Relaxed structures from a DFT study of an O vacancy near the interface of SiO2 on Si(001)

They can include metastable forms and reference structures, such as a clean host or a free molecule. Learned potentials proposed many of the starting structures, and made any amorphous part.

A periodic cell (H6O85Si166), relaxed in r2SCAN:
257
Lattice="12.1738 0 0 0 12.1738 0 -0.3008 0.1299 29.8115" pbc="T T T"
O 5.983 6.044 0.081
Si 9.379 11.242 0.108
O 3.863 1.363 0.197
Si 2.477 8.94 0.416
Si 2.31 0.887 0.494
O 10.442 10.083 0.471
Si 4.492 5.517 0.61
Si 11.743 7.671 0.626
Si 7.135 10.554 0.624
Si 5.327 1.911 0.708
Si 11.942 3.901 0.703
Si 7.469 6.596 0.657
Si 9.592 3.279 0.876
O 9.894 0.295 1.013
Si 2.346 10.971 1.687
Si 3.535 7.312 1.806
Si 6.143 0.066 1.929
Si 1.144 2.407 1.9
Si 7.218 8.571 1.919
Si 10.928 9.427 1.918
Si 8.433 4.952 2.022
Si 12.12 5.856 1.968
Si 4.839 3.724 2.068
Si 9.684 1.393 2.212
Si 4.197 11.55 3.147
Si 1.781 6.628 3.249
Si 5.339 7.992 3.228
Si 0.532 10.413 3.163
Si 2.93 3.121 3.296
Si 9.055 9.083 3.32
Si 7.83 0.684 3.434
Si 11.613 1.777 3.427
Si 6.663 4.275 3.404
Si 10.266 5.545 3.374
Si 1.142 8.54 4.535
Si 3.561 1.212 4.558
Si 6.011 6.17 4.636
Si 4.769 9.788 4.622
Si 10.898 3.67 4.68
Si 2.377 4.901 4.708
Si 9.67 7.335 4.75
Si 8.461 10.952 4.665
Si -0.033 12.108 4.716
Si 7.221 2.475 4.786
Si 1.795 0.604 6.015
Si 5.345 1.83 6.017
Si 0.535 4.3 6.042
Si 4.214 5.519 6.028
Si 11.538 7.965 6.013
Si 2.945 9.149 5.968
Si 6.611 10.361 6.005
Si 10.278 11.553 6.043
Si 9.084 3.067 6.071
Si 7.818 6.73 6.053
Si 9.682 1.224 7.395
Si 1.155 2.451 7.366
Si 4.789 3.672 7.378
Si 8.446 4.898 7.407
Si -0.059 6.131 7.388
Si 3.58 7.346 7.372
Si 7.22 8.554 7.405
Si 10.894 9.751 7.414
Si 2.371 10.96 7.378
Si 5.998 12.188 7.373
Si 7.833 0.636 8.73
Si 11.506 1.855 8.743
Si 2.968 3.077 8.738
Si 10.283 5.52 8.747
Si 1.766 6.725 8.747
Si 4.184 11.57 8.746
Si 6.613 4.271 8.753
Si 5.4 7.936 8.763
Si 9.056 9.142 8.769
Si 0.543 10.392 8.757
Si -0.065 0.052 10.119
Si 3.572 1.245 10.091
Si 7.241 2.458 10.111
Si 10.908 3.691 10.107
Si 2.384 4.898 10.113
Si 5.997 6.092 10.13
Si 9.648 7.303 10.135
Si 1.135 8.548 10.095
Si 4.795 9.763 10.116
Si 8.444 10.996 10.099
Si 5.399 1.849 11.448
Si 2.959 9.14 11.448
Si 1.756 0.662 11.484
Si 9.069 3.104 11.466
Si 0.578 4.278 11.474
Si 4.18 5.497 11.523
Si 7.822 6.68 11.509
Si 11.487 7.928 11.459
Si 6.619 10.397 11.463
Si 10.264 11.628 11.457
Si 9.682 1.3 12.825
Si -0.025 6.103 12.813
Si 7.195 8.551 12.791
Si 10.837 9.769 12.771
Si 2.345 10.966 12.776
Si 6.004 12.227 12.83
Si 1.196 2.486 12.895
Si 4.816 3.641 12.856
Si 8.45 4.865 12.921
Si 3.541 7.349 12.861
Si 8.994 9.202 14.126
Si 0.506 10.329 14.092
Si 4.153 11.562 14.143
Si 7.829 0.755 14.171
Si 11.501 1.906 14.21
Si 10.36 5.515 14.187
Si 5.382 7.984 14.175
Si 3.059 3.016 14.297
Si 6.586 4.226 14.292
Si 1.743 6.7 14.257
Si 9.728 7.405 15.441
Si 8.37 11.073 15.445
Si -0.094 12.16 15.419
Si 5.985 6.169 15.501
Si 3.604 1.11 15.647
Si 10.924 3.714 15.634
Si 2.507 4.895 15.614
Si 1.057 8.552 15.563
Si 4.786 9.792 15.562
Si 7.151 2.393 15.773
Si 7.954 6.595 16.663
Si 10.285 11.45 16.723
Si 1.78 0.116 16.81
Si 2.836 9.368 16.821
Si 6.449 10.938 16.801
Si 8.899 3.557 16.9
Si 0.673 4.332 16.93
Si 11.256 8.473 16.893
Si 4.31 5.582 17.026
Si 5.535 1.056 17.053
O 8.301 5.068 17.145
O 10.737 9.969 17.259
O 2.326 10.835 17.329
O 0.38 5.793 17.59
H 4.8 4.362 17.737
H 10.042 0.165 17.892
O 7.866 7.632 17.922
O 1.265 0.781 18.204
O 1.008 3.368 18.208
O 3.076 8.442 18.165
O 6.907 10.17 18.194
O 9.256 3.112 18.439
O 11.349 7.861 18.406
Si 4.152 7.32 18.652
Si 11.708 6.358 18.845
Si 7.046 8.682 18.827
O 10.362 5.494 19.008
O 5.551 8.085 18.961
Si 1.567 2.111 19.053
O 3.175 2.235 19.247
Si 4.574 1.372 19.268
Si 9.674 4.164 19.61
O 4.253 12.068 19.891
O 3.72 6.751 20.132
O 0.434 6.337 20.167
O 7.845 8.813 20.222
O 5.557 2.149 20.298
O 8.388 4.627 20.444
O 0.773 1.972 20.457
O 10.776 3.45 20.517
H 2.071 11.086 20.732
O 6.064 5.722 20.809
O 10.552 0.913 21.149
O 7.931 1.447 21.109
H 2.403 8.002 21.094
O 8.738 11.146 21.139
Si 11.53 2.214 21.198
Si 3.427 11.422 21.155
Si 4.704 6.384 21.387
Si 7.267 4.93 21.541
Si 8.128 9.705 21.544
Si 6.511 2.038 21.601
Si 9.081 0.454 21.663
Si 0.543 6.95 21.654
O 4.187 10.088 21.667
O 1.714 8.054 21.764
O 11.315 7.651 22.038
O 6.731 3.537 22.17
O 5.086 7.715 22.208
O 3.959 5.29 22.305
O 6.717 9.856 22.308
O 3.373 0.31 22.381
O 9.186 9.028 22.542
O 0.787 5.682 22.631
Si 5.234 9.281 22.582
O 11.803 2.651 22.732
O 5.842 1.128 22.781
O 7.793 5.853 22.766
O 3.866 2.745 23.136
O 9.982 4.558 23.179
Si 10.397 8.227 23.222
O 8.994 0.555 23.278
Si 4.306 1.206 23.34
Si 3.866 4.287 23.566
Si 8.977 5.636 23.85
Si 11.019 3.517 23.855
O 9.762 7.019 24.105
Si 1.079 5.341 24.174
O 11.299 9.124 24.231
O 4.972 9.473 24.175
O 2.466 4.546 24.318
O 11.266 0.198 24.438
Si 9.84 0.939 24.59
O 5.07 4.58 24.619
O -0.087 4.356 24.736
O 10.124 2.521 24.755
O 4.137 0.722 24.894
O 1.157 6.721 24.996
O 1.672 11.985 24.972
O 4.762 7.111 25.169
O 8.434 5.071 25.254
Si 5.406 8.568 25.451
O 7.032 8.518 25.603
Si 0.181 12.123 25.592
Si 4.984 5.657 25.828
Si 11.177 9.335 25.842
Si 2.935 0.27 25.92
O 9.063 0.46 25.899
O 9.581 9.379 26.092
O 11.905 10.72 26.301
Si 1.145 7.367 26.477
O 2.25 8.554 26.546
O 0.271 1.285 26.556
Si 8.064 9.258 26.618
Si 7.78 5.074 26.723
O 6.338 5.793 26.684
O 11.872 8.098 26.651
O 3.77 5.211 26.77
O 7.469 10.753 26.817
O 3.231 11.126 26.842
O 4.79 9.105 26.851
O 7.442 3.567 27.186
Si 8.285 12.098 27.185
Si 1.661 1.775 27.332
Si 3.292 9.562 27.277
O 1.927 3.41 27.5
O 1.436 6.124 27.512
O 8.764 5.87 27.741
O 7.272 1.038 27.754
Si 2.538 4.924 27.758
O 8.154 8.458 28.02
Si 7.3 2.519 28.399
O 9.335 11.732 28.358
O 1.383 1.113 28.803
Si 8.746 7.143 28.78
O 3.038 9.401 28.869
H -0.123 4.272 29.105
H 6.043 10.481 29.193
O 5.918 2.615 29.252
O 8.592 2.791 29.325
O 3.166 5.091 29.251
O 10.273 7.425 29.317
O 0.685 8.444 29.806

A periodic cell (H6O85Si166, charge -1, net moment 1 μB), relaxed in r2SCAN:
257
Lattice="12.1738 0 0 0 12.1738 0 -0.3008 0.1299 29.8115" pbc="T T T"
O 0.977 8.338 0.005
O 5.991 6.061 0.116
Si 9.376 11.256 0.126
O 3.763 1.407 0.183
Si 2.46 8.986 0.407
Si 12.028 3.97 0.497
O 10.43 10.093 0.491
Si 2.204 0.98 0.565
Si 4.494 5.545 0.639
Si 7.126 10.571 0.64
Si 5.245 1.926 0.686
Si 7.478 6.599 0.702
Si 11.758 7.656 0.666
Si 9.685 3.324 0.882
O 9.889 0.318 1.014
Si 2.306 11.016 1.686
Si 3.522 7.349 1.81
Si 6.104 0.092 1.916
Si 1.078 2.529 1.949
Si 12.13 5.799 1.948
Si 7.218 8.588 1.939
Si 10.92 9.425 1.932
Si 8.454 4.946 2.042
Si 4.815 3.735 2.083
Si 9.684 1.428 2.209
Si 4.169 11.567 3.145
Si 1.756 6.639 3.239
Si 5.33 8.009 3.235
Si 0.516 10.423 3.176
Si 2.904 3.144 3.32
Si 9.05 9.098 3.339
Si 7.817 0.705 3.413
Si 11.602 1.792 3.445
Si 6.66 4.284 3.4
Si 10.282 5.576 3.376
Si 1.13 8.546 4.535
Si 3.548 1.23 4.561
Si 6 6.177 4.636
Si 4.754 9.807 4.623
Si 10.886 3.689 4.678
Si 2.375 4.933 4.72
Si 8.441 10.975 4.66
Si 12.12 12.119 4.726
Si 7.212 2.484 4.784
Si 9.656 7.343 4.763
Si 1.782 0.611 6.015
Si 5.338 1.836 6.017
Si 0.527 4.314 6.039
Si 4.21 5.536 6.038
Si 11.526 7.976 6.017
Si 2.932 9.158 5.968
Si 6.598 10.373 6.005
Si 10.261 11.559 6.046
Si 9.077 3.082 6.068
Si 7.803 6.743 6.059
Si 9.675 1.236 7.392
Si 1.151 2.463 7.362
Si 4.785 3.681 7.378
Si 8.434 4.907 7.408
Si -0.067 6.14 7.387
Si 3.575 7.36 7.378
Si 7.205 8.564 7.407
Si 10.88 9.759 7.416
Si 2.363 10.97 7.378
Si 5.992 12.198 7.377
Si 7.831 0.641 8.73
Si 11.502 1.862 8.737
Si 2.964 3.082 8.735
Si 10.276 5.526 8.744
Si 1.759 6.73 8.744
Si 4.178 11.575 8.746
Si 6.607 4.276 8.755
Si 5.393 7.946 8.77
Si 9.046 9.145 8.77
Si 0.535 10.398 8.754
Si -0.067 0.058 10.113
Si 3.569 1.25 10.089
Si 7.24 2.462 10.111
Si 10.905 3.696 10.102
Si 2.381 4.903 10.108
Si 5.994 6.097 10.131
Si 9.643 7.306 10.134
Si 1.129 8.553 10.09
Si 4.791 9.771 10.119
Si 8.443 11 10.098
Si 5.399 1.847 11.444
Si 2.953 9.141 11.443
Si 1.754 0.664 11.481
Si 9.071 3.105 11.463
Si 0.576 4.279 11.469
Si 4.178 5.497 11.519
Si 7.822 6.679 11.508
Si 11.486 7.928 11.456
Si 6.619 10.399 11.462
Si 10.268 11.627 11.453
Si 9.691 1.3 12.819
Si 4.817 3.639 12.848
Si -0.023 6.103 12.809
Si 7.198 8.55 12.788
Si 10.842 9.769 12.768
Si 2.34 10.964 12.77
Si 6.004 12.227 12.829
Si 1.196 2.487 12.892
Si 8.457 4.865 12.918
Si 3.54 7.351 12.854
Si 9.002 9.196 14.12
Si 0.509 10.326 14.094
Si 4.149 11.555 14.133
Si 7.842 0.749 14.159
Si 11.506 1.903 14.212
Si 10.37 5.509 14.188
Si 5.383 7.98 14.167
Si 3.061 3.015 14.288
Si 6.591 4.224 14.278
Si 1.747 6.699 14.253
Si 9.738 7.4 15.438
Si 8.383 11.066 15.435
Si -0.09 12.155 15.423
Si 5.991 6.163 15.489
Si 3.599 1.104 15.632
Si 10.941 3.711 15.643
Si 2.521 4.896 15.606
Si 1.065 8.548 15.566
Si 4.787 9.786 15.553
Si 7.17 2.394 15.748
Si 7.96 6.586 16.647
Si 10.29 11.438 16.726
Si 1.783 0.108 16.814
Si 2.845 9.361 16.824
Si 6.457 10.928 16.778
Si 8.909 3.553 16.896
Si 0.703 4.322 16.934
Si 11.265 8.463 16.895
Si 5.558 1.05 16.989
Si 4.324 5.581 17.022
O 8.307 5.063 17.142
O 10.742 9.958 17.267
O 2.332 10.827 17.332
O 0.415 5.779 17.606
H 4.81 4.362 17.737
H 10.042 0.15 17.895
O 7.859 7.624 17.904
O 1.265 0.766 18.215
O 1.073 3.355 18.202
O 3.093 8.438 18.174
O 6.91 10.165 18.178
O 9.257 3.104 18.438
O 11.367 7.847 18.407
Si 4.169 7.313 18.658
Si 11.728 6.345 18.848
Si 7.058 8.681 18.814
O 10.383 5.476 18.994
O 5.563 8.085 18.984
Si 1.605 2.093 19.057
Si 4.637 1.333 19.186
O 3.219 2.167 19.24
Si 9.691 4.152 19.606
O 4.377 11.99 19.76
O 3.735 6.726 20.134
O 5.646 2.121 20.182
O 0.439 6.318 20.18
O 7.893 8.812 20.189
O 8.418 4.635 20.447
O 0.813 1.995 20.466
O 10.791 3.433 20.511
H 2.19 10.949 20.531
O 6.08 5.705 20.798
Si 3.499 11.384 21.01
O 10.613 0.886 21.134
O 8.011 1.44 21.082
H 2.417 7.922 21.106
O 8.802 11.133 21.126
Si 11.56 2.208 21.198
Si 4.726 6.368 21.39
Si 6.563 2.009 21.511
Si 7.279 4.91 21.534
Si 8.18 9.695 21.516
Si 9.144 0.438 21.66
Si 0.55 6.907 21.677
O 4.245 10.138 21.727
O 1.742 7.99 21.79
O 3.335 0.409 22.09
O 6.744 3.498 22.12
O 11.332 7.62 22.064
O 5.111 7.72 22.174
O 4.005 5.284 22.336
O 6.766 9.855 22.265
O 9.213 9.002 22.524
O 5.848 1.062 22.624
O 0.77 5.628 22.642
Si 5.301 9.271 22.581
O 11.783 2.635 22.741
O 7.778 5.822 22.777
O 3.926 2.72 23.111
Si 4.303 1.159 23.152
O 9.957 4.535 23.226
Si 10.404 8.201 23.239
O 9.052 0.539 23.273
Si 3.885 4.249 23.578
Si 11.002 3.486 23.878
Si 8.947 5.621 23.882
O 9.743 7.004 24.114
Si 1.076 5.275 24.184
O 11.296 9.105 24.244
O 5.125 9.407 24.189
O 2.459 4.478 24.282
O 11.263 0.188 24.545
O 4.095 0.451 24.601
Si 9.838 0.914 24.633
O 1.584 11.745 24.572
O 5.047 4.525 24.676
O 10.118 2.498 24.793
O -0.089 4.298 24.758
O 1.131 6.64 25.023
Si 3.108 11.34 24.958
O 4.81 7.059 25.173
O 8.367 5.093 25.281
Si 5.471 8.498 25.491
Si 0.321 12.037 25.531
O 7.088 8.453 25.686
O 8.991 0.462 25.903
Si 4.933 5.61 25.881
Si 11.201 9.329 25.86
O 9.609 9.425 26.126
O -0.159 10.671 26.302
O 0.732 1.141 26.433
Si 1.102 7.291 26.504
O 2.271 8.403 26.557
O 3.088 10.959 26.57
O 11.853 8.065 26.652
Si 8.1 9.259 26.676
Si 7.743 5.065 26.771
O 3.652 5.231 26.758
O 6.266 5.72 26.774
O 7.458 10.739 26.843
O 4.793 9.052 26.858
O 7.467 3.541 27.211
Si 3.265 9.478 27.24
Si 8.26 12.095 27.218
O 1.856 3.435 27.583
O 1.341 6.098 27.583
Si 0.767 2.189 27.697
O 7.264 1.029 27.819
H 11.592 2.745 27.761
Si 2.47 4.93 27.823
O 8.727 5.894 27.757
O 8.204 8.489 28.085
O 9.338 11.725 28.364
Si 7.292 2.521 28.452
Si 8.758 7.143 28.83
O 2.996 9.463 28.833
O 1.124 1.205 28.942
H 6.046 10.474 29.205
O 5.875 2.624 29.252
O 3.186 5.134 29.264
O 10.285 7.416 29.348
O 8.565 2.813 29.385

A periodic cell (H6O85Si166), relaxed in r2SCAN:
257
Lattice="12.1738 0 0 0 12.1738 0 -0.3008 0.1299 29.8115" pbc="T T T"
O 6.002 6.044 0.097
O 3.79 1.369 0.158
Si 9.369 11.225 0.155
Si 12.04 3.897 0.388
Si 2.465 8.941 0.447
O 10.43 10.063 0.497
Si 2.24 0.924 0.554
Si 4.517 5.526 0.645
Si 11.752 7.642 0.643
Si 7.122 10.546 0.649
Si 5.271 1.89 0.679
Si 7.489 6.582 0.693
Si 9.696 3.291 0.84
O 9.897 0.285 1.032
Si 2.315 10.978 1.699
Si 3.528 7.309 1.827
Si 6.11 0.067 1.926
Si 1.077 2.489 1.896
Si 12.133 5.744 1.863
Si 7.219 8.561 1.94
Si 10.925 9.397 1.939
Si 8.464 4.912 2.01
Si 4.83 3.704 2.068
Si 9.686 1.418 2.205
Si 1.736 6.594 3.212
Si 5.335 7.985 3.241
Si 0.515 10.401 3.179
Si 4.174 11.547 3.153
Si 2.903 3.112 3.285
Si 10.3 5.538 3.336
Si 9.052 9.074 3.34
Si 7.823 0.691 3.416
Si 11.61 1.774 3.43
Si 6.673 4.26 3.386
Si 1.129 8.511 4.521
Si 3.544 1.213 4.556
Si 6.007 6.15 4.629
Si 4.756 9.784 4.625
Si 10.895 3.669 4.668
Si 2.368 4.898 4.697
Si 9.67 7.305 4.739
Si 8.447 10.957 4.657
Si 12.122 12.105 4.72
Si 7.213 2.469 4.784
Si 1.78 0.597 6.013
Si 5.335 1.825 6.012
Si 0.529 4.295 6.034
Si 4.204 5.513 6.019
Si 7.815 6.717 6.044
Si 11.526 7.954 6.008
Si 2.928 9.133 5.96
Si 6.601 10.359 6.002
Si 10.263 11.547 6.043
Si 9.082 3.066 6.061
Si 9.673 1.223 7.39
Si 1.147 2.447 7.362
Si 4.778 3.667 7.373
Si 8.437 4.89 7.405
Si -0.065 6.123 7.383
Si 3.573 7.338 7.367
Si 7.212 8.545 7.394
Si 10.881 9.742 7.408
Si 2.359 10.95 7.37
Si 5.988 12.185 7.371
Si 7.824 0.634 8.726
Si 11.497 1.851 8.738
Si 2.959 3.072 8.734
Si 6.603 4.266 8.749
Si 10.276 5.515 8.743
Si 1.758 6.719 8.742
Si 4.173 11.563 8.739
Si 5.393 7.931 8.757
Si 9.045 9.134 8.763
Si 0.531 10.386 8.751
Si -0.073 0.048 10.113
Si 3.563 1.24 10.086
Si 7.232 2.454 10.109
Si 10.899 3.687 10.104
Si 2.375 4.894 10.109
Si 5.99 6.087 10.126
Si 9.639 7.298 10.132
Si 1.127 8.544 10.09
Si 4.788 9.759 10.11
Si 8.436 10.991 10.091
Si 5.39 1.845 11.444
Si 2.95 9.139 11.442
Si 1.748 0.659 11.48
Si 9.061 3.101 11.463
Si 0.569 4.276 11.471
Si 4.172 5.495 11.518
Si 7.816 6.675 11.506
Si 11.479 7.925 11.456
Si 6.611 10.394 11.457
Si 10.257 11.623 11.451
Si 9.677 1.295 12.819
Si -0.035 6.101 12.811
Si 7.189 8.548 12.786
Si 10.832 9.768 12.769
Si 2.336 10.964 12.773
Si 5.997 12.224 12.825
Si 1.188 2.483 12.893
Si 4.807 3.639 12.851
Si 8.446 4.862 12.92
Si 3.534 7.349 12.855
Si 8.989 9.199 14.121
Si 0.499 10.333 14.093
Si 4.146 11.561 14.138
Si 7.825 0.751 14.163
Si 11.494 1.901 14.207
Si 10.355 5.511 14.191
Si 5.375 7.983 14.169
Si 3.05 3.019 14.294
Si 6.577 4.227 14.286
Si 1.734 6.704 14.251
Si 9.722 7.405 15.441
Si 8.368 11.07 15.438
Si -0.097 12.163 15.427
Si 5.98 6.17 15.497
Si 3.599 1.112 15.64
Si 10.921 3.705 15.638
Si 2.498 4.903 15.608
Si 1.048 8.554 15.563
Si 4.779 9.79 15.557
Si 7.15 2.394 15.761
Si 7.947 6.595 16.661
Si 10.278 11.449 16.724
Si 1.782 0.121 16.814
Si 2.828 9.372 16.816
Si 6.446 10.934 16.79
Si 8.891 3.556 16.897
Si 0.674 4.327 16.928
Si 11.248 8.475 16.894
Si 5.54 1.053 17.032
Si 4.303 5.587 17.022
O 8.296 5.069 17.149
O 10.73 9.97 17.268
O 2.32 10.836 17.333
O 0.341 5.774 17.599
H 4.788 4.373 17.747
H 10.03 0.16 17.895
O 7.854 7.625 17.93
O 1.3 0.789 18.223
O 1.061 3.378 18.209
O 3.067 8.451 18.168
O 6.904 10.172 18.191
O 9.231 3.113 18.445
O 11.338 7.862 18.41
Si 4.144 7.328 18.644
Si 11.677 6.356 18.846
Si 7.037 8.685 18.821
O 10.319 5.513 19.036
O 5.541 8.093 18.971
Si 1.608 2.123 19.059
Si 4.609 1.349 19.249
O 3.218 2.231 19.287
Si 9.648 4.165 19.613
O 4.261 12.037 19.851
O 3.709 6.769 20.133
O 0.405 6.324 20.171
O 7.83 8.822 20.226
O 5.633 2.056 20.3
O 0.799 2.003 20.463
O 10.769 3.45 20.503
O 8.366 4.593 20.476
H 2.064 11.051 20.672
O 6.051 5.736 20.817
O 10.591 0.904 21.133
H 2.384 7.974 21.068
O 8.743 11.154 21.139
Si 3.409 11.417 21.1
Si 11.543 2.227 21.177
O 7.989 1.466 21.314
Si 4.695 6.414 21.385
Si 8.116 9.715 21.539
Si 7.237 4.927 21.555
Si 0.525 6.948 21.648
Si 9.155 0.423 21.716
Si 6.518 2.026 21.65
O 1.705 8.043 21.749
O 4.17 10.125 21.703
O 11.306 7.663 22.043
O 6.665 3.545 22.184
O 5.084 7.746 22.204
O 3.312 0.357 22.291
O 3.943 5.333 22.317
O 6.709 9.887 22.312
O 9.171 9.039 22.545
O 0.76 5.686 22.638
Si 5.229 9.307 22.59
O 11.783 2.66 22.723
O 5.792 1.131 22.822
O 7.764 5.847 22.784
O 3.823 2.778 23.102
O 9.968 4.579 23.173
Si 10.375 8.227 23.218
O 9.225 0.395 23.339
Si 4.229 1.239 23.267
Si 3.851 4.316 23.562
Si 11.002 3.536 23.837
Si 8.952 5.64 23.862
O 9.74 7.027 24.107
Si 1.065 5.343 24.176
O 11.275 9.122 24.244
O 4.968 9.497 24.191
O 2.451 4.553 24.32
O 11.504 0.419 24.595
O 5.054 4.571 24.621
O 1.732 11.331 24.632
Si 9.957 0.942 24.657
O 10.104 2.542 24.748
O -0.096 4.346 24.737
O 3.938 0.72 24.822
O 1.142 6.716 25.006
O 4.769 7.111 25.126
O 8.433 5.066 25.267
Si 5.41 8.559 25.446
Si 0.407 11.82 25.434
O 7.031 8.528 25.604
Si 2.826 12.053 25.607
Si 4.983 5.667 25.819
Si 11.146 9.257 25.862
O 9.226 0.406 25.958
O 9.572 9.35 26.123
O 1.484 0.827 26.285
O -0.254 10.651 26.303
Si 1.135 7.335 26.497
O 2.231 8.535 26.562
Si 8.045 9.261 26.645
Si 7.777 5.097 26.743
O 6.336 5.82 26.664
O 11.852 8.044 26.667
O 3.758 5.258 26.759
O 7.49 10.777 26.784
O 3.238 11.069 26.788
O 4.788 9.061 26.859
H 11.887 2.334 27.147
O 7.423 3.603 27.218
Si 8.33 12.096 27.204
Si 3.297 9.498 27.307
O 2.029 3.408 27.499
O 1.431 6.109 27.53
Si 1.083 2.09 27.582
O 7.32 1.069 27.683
O 8.758 5.918 27.731
Si 2.568 4.954 27.792
O 8.116 8.478 28.047
Si 7.303 2.52 28.411
O 9.333 11.703 28.396
O 1.237 1.125 28.848
Si 8.744 7.164 28.81
O 3.036 9.413 28.885
O 5.89 2.553 29.219
H 6.062 10.468 29.197
O 8.584 2.77 29.339
O 3.21 5.114 29.258
O 10.272 7.468 29.308
O 0.683 8.452 29.803
